Relaxed structures from a DFT study of C on Ga's site at the Ga core of the 90° Shockley partial in GaAs (F-43m)

They can include metastable forms and reference structures, such as a clean host or a free molecule. Learned potentials proposed many of the starting structures, and made any amorphous part.

The defect in the dipole's cell (As288CGa287, charge +1), relaxed in r2SCAN:
576
Lattice="19.6274 -19.6999 0.0151 21.968 19.6999 -0.0305 0 0 16.0337" pbc="T T T"
As 20.433 -16.822 0.01
Ga 22.726 -15.995 0.011
As 15.677 -13.522 0.009
As 22.625 -13.54 0.008
Ga 18 -12.704 0.011
As 10.976 -10.255 0.017
As 17.965 -10.243 0.007
Ga 20.288 -9.433 0.006
As 20.318 -6.973 0.006
As 27.2 -7.002 0
Ga 22.638 -6.156 0.003
Ga 29.503 -6.209 0.019
As 29.558 -3.75 0.013
As 22.755 -3.695 0
Ga 3.833 -2.863 0.008
Ga 18.189 -2.857 -0.001
Ga 25.079 -2.868 -0.007
As 18.54 -0.416 -0.002
Ga 1.105 0.42 0.021
As 35.446 2.828 0.002
As 21.15 2.878 -0.004
As 14.366 3.025 -0.001
Ga 23.482 3.717 -0.007
Ga 37.756 3.717 -0.013
Ga 16.654 3.761 0.004
As 30.601 6.104 0.028
As 16.714 6.192 0.008
As 23.594 6.175 -0.003
Ga 19.009 6.997 -0.001
Ga 25.926 6.995 0.001
Ga 32.938 6.954 -0.003
As 12.133 9.399 -0.011
As 19.027 9.441 0.003
As 25.971 9.465 -0.004
Ga 14.429 10.199 0.027
Ga 21.325 10.269 -0.007
Ga 28.302 10.302 0.006
As 21.287 12.724 -0.012
As 28.301 12.79 -0.013
Ga 16.687 13.462 -0.01
Ga 23.59 13.548 -0.016
As 23.493 16.003 -0.026
Ga 18.852 16.8 -0.022
As 3.451 -0.418 0.081
Ga 7.98 0.298 0.07
Ga 30.587 3.617 0.084
As 14.403 12.639 0.068
Ga 31.869 -3.021 0.215
Ga 13.911 0.657 0.263
As 32.428 -0.629 0.724
Ga 11.689 0.513 1.316
As 12.014 -3.447 1.586
As 34.723 -0.617 1.74
Ga 12.108 -5.995 1.871
Ga 14.635 -2.743 1.908
As 28.789 -0.48 1.948
Ga 24.33 0.425 1.932
As 10.96 2.855 1.89
Ga 8.708 6.994 1.949
As 16.982 -16.81 2.01
Ga 19.288 -15.98 2.015
As 19.169 -13.527 2.012
As 26.054 -13.53 1.986
Ga 14.469 -12.736 2.015
Ga 21.477 -12.714 2.01
As 21.438 -10.259 2.008
As 28.308 -10.273 1.991
As 14.461 -10.249 2.006
Ga 30.615 -9.517 2.003
Ga 9.812 -9.405 2.026
Ga 16.798 -9.425 2.012
Ga 23.742 -9.44 2.007
As 30.604 -7.089 2.009
As 16.828 -6.955 2.017
As 23.765 -6.987 2.006
As 9.813 -6.911 2.018
Ga 19.17 -6.15 2.01
Ga 26.072 -6.184 2.002
As 5.1 -3.656 1.99
As 19.292 -3.689 2.015
As 26.161 -3.725 1.999
Ga 35.105 -3.037 2.007
Ga 21.636 -2.858 2.002
Ga 28.466 -2.938 2.013
As 21.973 -0.41 1.984
Ga 17.521 0.429 2.027
Ga 39.271 0.436 1.97
As 4.245 2.872 1.998
As 17.727 2.882 2.007
As 24.64 2.873 1.987
Ga 34.155 3.574 2.007
Ga 6.511 3.724 1.955
Ga 20.031 3.708 2.004
Ga 27.011 3.67 1.996
Ga 13.193 3.797 1.977
As 27.09 6.141 1.999
As 34.101 6.076 1.993
As 13.261 6.219 2.008
As 20.136 6.162 2.002
Ga 29.435 6.944 2.037
Ga 15.568 6.974 2.013
Ga 22.444 6.995 2.001
As 15.579 9.412 2.027
As 29.46 9.434 2.011
As 22.482 9.454 1.998
Ga 17.869 10.237 2.008
Ga 24.797 10.282 1.997
As 17.833 12.686 2.006
As 24.778 12.745 1.988
Ga 20.118 13.525 1.994
Ga 27.098 13.583 1.991
As 20.013 15.979 1.98
Ga 22.294 16.819 1.975
As 21.959 19.275 1.984
Ga 32.889 -6.308 2.115
Ga 7.439 -2.76 2.053
As 15.22 -0.364 2.054
Ga 4.654 0.429 2.059
As 31.709 2.77 2.137
As 32.853 -3.876 2.239
As 7.055 -0.333 2.22
Ga 31.033 0.394 2.454
As 11.779 -0.372 3.656
Ga 11.127 -2.734 3.838
As 13.286 -6.834 3.938
As 38.077 -0.426 3.913
Ga 27.645 0.403 3.902
Ga 35.692 0.417 3.878
Ga 9.865 3.777 3.923
As 9.853 6.212 3.942
As 20.443 -16.82 4.017
Ga 22.735 -15.993 4.022
As 15.674 -13.533 4.014
As 22.619 -13.544 4.016
Ga 17.998 -12.71 4.014
Ga 24.915 -12.734 4.005
As 10.979 -10.257 4.023
As 17.966 -10.25 4.013
As 24.866 -10.286 4.008
Ga 27.162 -9.49 4
Ga 20.288 -9.438 4.012
Ga 13.287 -9.348 3.981
As 27.156 -7.055 4.007
As 20.318 -6.98 4.01
Ga 29.465 -6.341 4.013
Ga 22.636 -6.159 4.008
Ga 15.652 -6.086 4.003
Ga 8.664 -6.013 4.03
As 29.456 -3.925 4.003
As 36.24 -3.767 4.03
As 22.75 -3.702 4.004
As 15.708 -3.617 3.989
As 8.689 -3.504 4.044
Ga 3.825 -2.869 3.996
Ga 25.068 -2.882 4
Ga 18.123 -2.836 3.998
As 3.457 -0.419 4.013
As 25.346 -0.427 3.973
Ga 1.132 0.425 3.99
Ga 20.876 0.423 4.021
As 28.15 2.828 4.023
As 14.29 2.875 3.962
As 21.159 2.874 4.004
As 35.417 2.86 3.995
As 7.576 2.993 4
Ga 16.587 3.69 4.004
Ga 23.491 3.704 3.996
Ga 37.754 3.707 3.977
As 16.685 6.142 4.014
As 23.598 6.166 4
Ga 32.941 6.946 4.006
Ga 12.137 7.013 4.007
Ga 18.985 6.965 4.005
Ga 25.928 6.989 4.001
As 12.13 9.439 4.011
As 19.016 9.417 4.006
As 25.97 9.459 3.999
Ga 14.439 10.191 4.039
Ga 21.314 10.255 4.002
Ga 28.299 10.3 4.009
As 21.28 12.712 3.995
As 28.302 12.785 3.996
Ga 16.689 13.481 4.017
Ga 23.582 13.539 3.989
As 23.486 15.994 3.971
Ga 18.855 16.821 3.976
As 18.522 -0.401 4.073
Ga 14.077 0.409 4.057
Ga 30.571 3.612 4.131
As 30.597 6.101 4.069
As 14.423 12.621 4.078
Ga 31.666 -3.049 4.244
Ga 8.086 0.613 4.307
As 31.151 -0.643 4.772
Ga 10.321 0.6 5.338
As 28.847 -0.628 5.762
As 34.778 -0.48 5.927
Ga 39.252 0.426 5.926
As 10.951 2.919 5.913
As 16.96 -16.815 6.017
Ga 19.274 -15.989 6.02
As 19.159 -13.533 6.023
As 26.047 -13.508 6.029
Ga 14.502 -12.68 6.011
Ga 21.47 -12.72 6.023
As 21.427 -10.264 6.021
As 28.312 -10.273 6.004
As 14.469 -10.203 5.991
Ga 23.733 -9.452 6.013
Ga 30.611 -9.489 6.032
Ga 9.812 -9.396 6.027
Ga 16.805 -9.406 6.009
As 30.603 -7.059 6.04
As 23.748 -7 6.016
As 9.824 -6.905 6.025
As 16.831 -6.943 5.997
Ga 26.056 -6.215 6.015
Ga 19.17 -6.144 6.008
Ga 12.164 -6.041 5.997
As 26.118 -3.766 6.015
As 4.996 -3.702 6.01
As 19.281 -3.689 5.998
As 12.206 -3.56 5.952
Ga 28.419 -3.033 5.988
Ga 21.63 -2.864 6.004
Ga 35.082 -2.945 6.018
Ga 7.29 -2.806 6.02
Ga 14.615 -2.775 6.046
As 21.984 -0.419 6.017
Ga 24.305 0.435 5.997
As 4.234 2.878 6.016
As 17.7 2.868 6.013
As 24.621 2.88 6.008
Ga 13.238 3.718 5.977
Ga 20.018 3.69 6.005
Ga 26.977 3.696 6.001
Ga 34.236 3.693 6.036
Ga 6.498 3.755 6.026
As 20.125 6.149 6.009
As 13.261 6.164 5.994
As 27.077 6.158 6.012
As 34.154 6.158 6.009
Ga 8.714 6.987 5.965
Ga 15.559 6.961 6.019
Ga 22.436 6.977 6.003
Ga 29.42 6.97 6.046
As 15.578 9.402 6.039
As 22.47 9.435 6.005
As 29.454 9.448 6.019
Ga 17.872 10.223 6.011
Ga 24.783 10.257 6.002
As 17.843 12.669 6.008
As 24.75 12.716 5.995
Ga 20.121 13.532 5.998
Ga 27.062 13.544 5.994
As 20.018 15.991 5.981
Ga 22.302 16.831 5.977
As 21.981 19.29 5.962
Ga 32.899 -6.294 6.093
As 6.752 -0.399 6.099
Ga 4.472 0.419 6.056
Ga 17.332 0.425 6.073
As 32.869 -3.859 6.173
As 14.941 -0.332 6.2
As 31.91 2.825 6.15
Ga 32.551 0.441 6.459
As 10.198 -0.393 7.636
Ga 10.804 -2.778 7.903
As 25.501 -0.427 7.939
Ga 27.896 0.413 7.898
Ga 35.933 0.393 7.881
Ga 9.878 3.766 7.933
As 20.431 -16.821 8.028
Ga 22.723 -15.994 8.03
As 15.672 -13.508 8.026
As 22.625 -13.538 8.027
Ga 17.997 -12.695 8.028
Ga 24.911 -12.688 8.025
As 10.978 -10.25 8.034
As 17.956 -10.231 8.024
As 24.88 -10.245 8.021
Ga 27.188 -9.458 8.013
Ga 13.306 -9.402 8.011
Ga 20.28 -9.426 8.024
As 20.305 -6.966 8.024
As 27.201 -7.006 8.02
As 13.342 -6.929 7.985
Ga 22.629 -6.156 8.021
Ga 29.503 -6.209 8.037
Ga 8.585 -6.123 8.025
Ga 15.69 -6.13 8.016
As 29.559 -3.75 8.03
As 36.237 -3.793 8.004
As 8.498 -3.667 8.02
As 15.803 -3.675 8.011
As 22.737 -3.694 8.019
Ga 3.801 -2.863 8.024
Ga 18.168 -2.863 8.018
Ga 25.067 -2.869 8.011
As 18.535 -0.423 8.018
As 38.232 -0.433 7.965
Ga 1.106 0.421 8.037
Ga 20.856 0.423 8.001
As 35.448 2.831 8.019
As 7.635 2.876 8.002
As 21.143 2.871 8.013
As 28.185 2.854 7.982
As 14.369 3.004 8.01
Ga 23.474 3.707 8.01
Ga 37.755 3.727 8.004
Ga 16.65 3.756 8.018
As 30.601 6.104 8.045
As 9.848 6.197 7.967
As 16.715 6.189 8.023
As 23.582 6.162 8.014
Ga 12.144 6.978 7.996
Ga 19.008 6.994 8.015
Ga 25.911 6.974 8.017
Ga 32.936 6.959 8.014
As 12.136 9.408 8.006
As 19.025 9.439 8.019
As 25.945 9.435 8.013
Ga 14.432 10.204 8.043
Ga 21.321 10.266 8.009
Ga 28.268 10.256 8.023
As 21.281 12.721 8.005
As 28.241 12.72 8.005
Ga 16.692 13.465 8.007
Ga 23.582 13.544 8.001
As 23.471 15.999 7.99
Ga 18.861 16.801 7.994
As 3.448 -0.413 8.094
Ga 7.913 0.401 8.077
Ga 30.586 3.617 8.1
As 14.407 12.643 8.085
Ga 31.871 -3.02 8.232
Ga 13.902 0.624 8.28
As 32.43 -0.629 8.74
Ga 11.656 0.609 9.293
As 34.725 -0.617 9.756
As 12.217 -3.565 9.908
As 10.982 2.917 9.915
As 16.982 -16.807 10.027
Ga 19.288 -15.978 10.033
As 19.168 -13.525 10.028
As 26.053 -13.522 10.015
Ga 14.465 -12.722 10.037
Ga 21.476 -12.712 10.028
As 21.434 -10.256 10.024
As 28.312 -10.284 10.016
As 14.45 -10.23 10.037
Ga 30.616 -9.517 10.021
Ga 9.81 -9.393 10.04
Ga 16.79 -9.416 10.036
Ga 23.74 -9.44 10.027
As 30.605 -7.089 10.026
As 23.762 -6.986 10.023
As 9.823 -6.902 10.021
As 16.816 -6.945 10.045
Ga 26.07 -6.185 10.019
Ga 19.159 -6.144 10.034
Ga 12.166 -6.042 9.959
As 5.016 -3.675 10.032
As 19.265 -3.683 10.048
As 26.158 -3.725 10.013
Ga 35.109 -3.037 10.023
Ga 21.617 -2.858 10.026
Ga 28.463 -2.939 10.029
Ga 7.324 -2.794 10.046
Ga 14.658 -2.802 10.003
As 28.789 -0.48 9.965
As 21.967 -0.412 10.003
Ga 17.505 0.417 10.046
Ga 24.325 0.423 9.95
Ga 39.275 0.438 9.988
As 4.242 2.871 10.019
As 17.72 2.872 10.023
As 24.637 2.871 10.004
Ga 34.156 3.576 10.023
Ga 6.502 3.738 9.986
Ga 20.024 3.701 10.021
Ga 27.009 3.667 10.013
Ga 13.219 3.821 9.985
As 27.088 6.137 10.015
As 34.101 6.079 10.009
As 13.275 6.237 10.021
As 20.13 6.155 10.02
Ga 8.716 6.979 9.981
Ga 15.579 6.986 10.028
Ga 22.437 6.988 10.019
As 15.584 9.42 10.043
As 22.472 9.446 10.017
As 29.459 9.428 10.026
Ga 17.874 10.242 10.025
Ga 24.785 10.27 10.015
As 17.835 12.69 10.024
As 24.758 12.731 10.009
Ga 20.12 13.526 10.013
Ga 27.073 13.565 10.009
As 20.015 15.98 10.003
Ga 22.297 16.821 10.001
As 21.964 19.277 10.004
Ga 32.89 -6.307 10.132
As 15.216 -0.398 10.072
Ga 4.647 0.425 10.081
Ga 29.435 6.94 10.055
As 7.029 -0.347 10.215
As 31.709 2.772 10.153
As 32.856 -3.875 10.256
Ga 31.034 0.395 10.47
As 11.783 -0.376 11.615
As 38.077 -0.427 11.93
Ga 27.645 0.403 11.919
Ga 35.692 0.416 11.895
As 20.443 -16.821 12.036
Ga 22.736 -15.995 12.041
As 15.673 -13.533 12.03
As 22.62 -13.545 12.034
Ga 17.997 -12.71 12.031
Ga 24.915 -12.737 12.033
As 10.978 -10.261 12.037
As 17.965 -10.25 12.029
As 24.867 -10.288 12.029
Ga 27.163 -9.493 12.018
Ga 20.287 -9.438 12.029
Ga 13.285 -9.349 12.04
As 27.156 -7.057 12.023
As 20.318 -6.98 12.027
As 13.284 -6.835 12.035
Ga 29.465 -6.342 12.029
Ga 22.634 -6.158 12.025
Ga 8.662 -6.016 12.023
As 29.456 -3.925 12.017
As 36.239 -3.768 12.048
As 22.749 -3.701 12.019
As 8.679 -3.505 12.004
Ga 3.817 -2.873 12.045
Ga 25.068 -2.881 12.014
Ga 11.12 -2.726 11.974
As 3.458 -0.422 12.042
As 25.346 -0.427 11.99
Ga 1.133 0.424 12.016
Ga 20.873 0.423 12.041
As 28.149 2.827 12.041
As 14.29 2.875 11.974
As 21.156 2.874 12.021
As 35.416 2.86 12.011
As 7.59 2.964 12.015
Ga 9.884 3.734 11.972
Ga 16.586 3.69 12.019
Ga 23.489 3.704 12.012
Ga 37.753 3.707 11.994
As 16.685 6.142 12.03
As 9.862 6.179 11.978
As 23.597 6.165 12.017
Ga 32.941 6.944 12.022
Ga 12.138 7.006 12.024
Ga 18.985 6.965 12.024
Ga 25.927 6.988 12.016
As 12.129 9.433 12.029
As 19.015 9.417 12.024
As 25.969 9.458 12.015
Ga 21.313 10.254 12.022
Ga 28.298 10.297 12.019
As 21.278 12.71 12.017
As 28.3 12.782 12.007
Ga 16.688 13.48 12.036
Ga 23.58 13.537 12.013
As 23.481 15.992 12.01
Ga 18.854 16.82 11.997
Ga 15.651 -6.087 12.051
As 15.691 -3.619 12.091
Ga 18.112 -2.836 12.058
As 18.518 -0.4 12.094
Ga 14.069 0.408 12.055
Ga 30.57 3.611 12.148
As 30.596 6.099 12.088
Ga 14.438 10.188 12.056
As 14.422 12.618 12.096
Ga 31.666 -3.049 12.259
Ga 8.066 0.575 12.309
As 31.151 -0.643 12.788
Ga 10.318 0.485 13.323
As 28.848 -0.628 13.779
As 34.776 -0.481 13.942
Ga 39.249 0.424 13.944
As 16.96 -16.819 14.032
Ga 19.273 -15.992 14.037
As 19.159 -13.536 14.038
As 26.053 -13.533 14.049
Ga 14.504 -12.694 14.034
Ga 21.469 -12.723 14.039
As 21.429 -10.267 14.035
As 28.311 -10.281 14.021
As 14.478 -10.221 14.022
Ga 23.733 -9.451 14.029
Ga 30.609 -9.494 14.049
Ga 9.811 -9.416 14.04
Ga 16.812 -9.416 14.032
As 16.841 -6.954 14.025
As 23.751 -7 14.03
As 9.811 -6.926 14.023
Ga 26.057 -6.213 14.029
Ga 19.179 -6.15 14.031
As 26.121 -3.765 14.027
As 5.064 -3.692 14.047
As 19.301 -3.694 14.025
Ga 28.421 -3.033 14.002
Ga 21.645 -2.863 14.025
Ga 35.078 -2.946 14.034
Ga 7.386 -2.792 14.008
As 21.989 -0.417 14.034
Ga 24.308 0.437 14.014
As 10.951 2.817 13.973
As 4.242 2.875 14.035
As 17.7 2.876 14.031
As 24.623 2.883 14.025
Ga 6.519 3.721 14.049
Ga 13.226 3.691 13.992
Ga 20.021 3.695 14.023
Ga 26.978 3.698 14.018
As 13.252 6.144 14.01
As 20.129 6.153 14.027
As 27.078 6.161 14.029
As 34.154 6.154 14.025
Ga 15.551 6.949 14.035
Ga 8.715 6.978 13.984
Ga 22.441 6.982 14.022
As 22.477 9.441 14.023
As 29.452 9.45 14.034
Ga 17.867 10.218 14.028
Ga 24.792 10.265 14.021
As 17.84 12.665 14.027
As 24.765 12.725 14.015
Ga 20.118 13.53 14.018
Ga 27.081 13.556 14.011
As 20.013 15.989 14.005
Ga 22.297 16.828 14.006
As 21.977 19.287 13.982
As 30.601 -7.063 14.057
Ga 32.897 -6.297 14.11
Ga 12.104 -6.01 14.082
Ga 14.558 -2.724 14.15
As 6.766 -0.414 14.126
Ga 4.474 0.416 14.084
Ga 17.336 0.434 14.089
Ga 34.235 3.69 14.053
Ga 29.418 6.97 14.065
As 15.573 9.393 14.056
As 32.866 -3.862 14.189
As 14.929 -0.295 14.219
As 31.909 2.823 14.167
As 11.982 -3.458 14.259
Ga 32.549 0.44 14.476
As 10.334 -0.719 15.665
C 10.752 -2.793 15.887
Ga 27.899 0.414 15.914
Ga 35.929 0.391 15.898
Ga 24.912 -12.693 16.035
As 24.88 -10.248 16.034
Ga 27.184 -9.452 16.023
Ga 13.305 -9.414 16.03
As 13.34 -6.933 16.003
Ga 8.681 -6.073 16.035
Ga 15.691 -6.136 16.032
As 36.23 -3.795 16.021
As 15.816 -3.678 16.024
As 8.809 -3.553 16.006
As 25.506 -0.426 15.955
As 38.226 -0.435 15.981
Ga 20.864 0.429 16.017
As 7.662 2.81 16.021
As 28.186 2.855 15.999
Ga 9.88 3.748 15.955
As 9.848 6.181 15.984
Ga 12.141 6.968 16.013
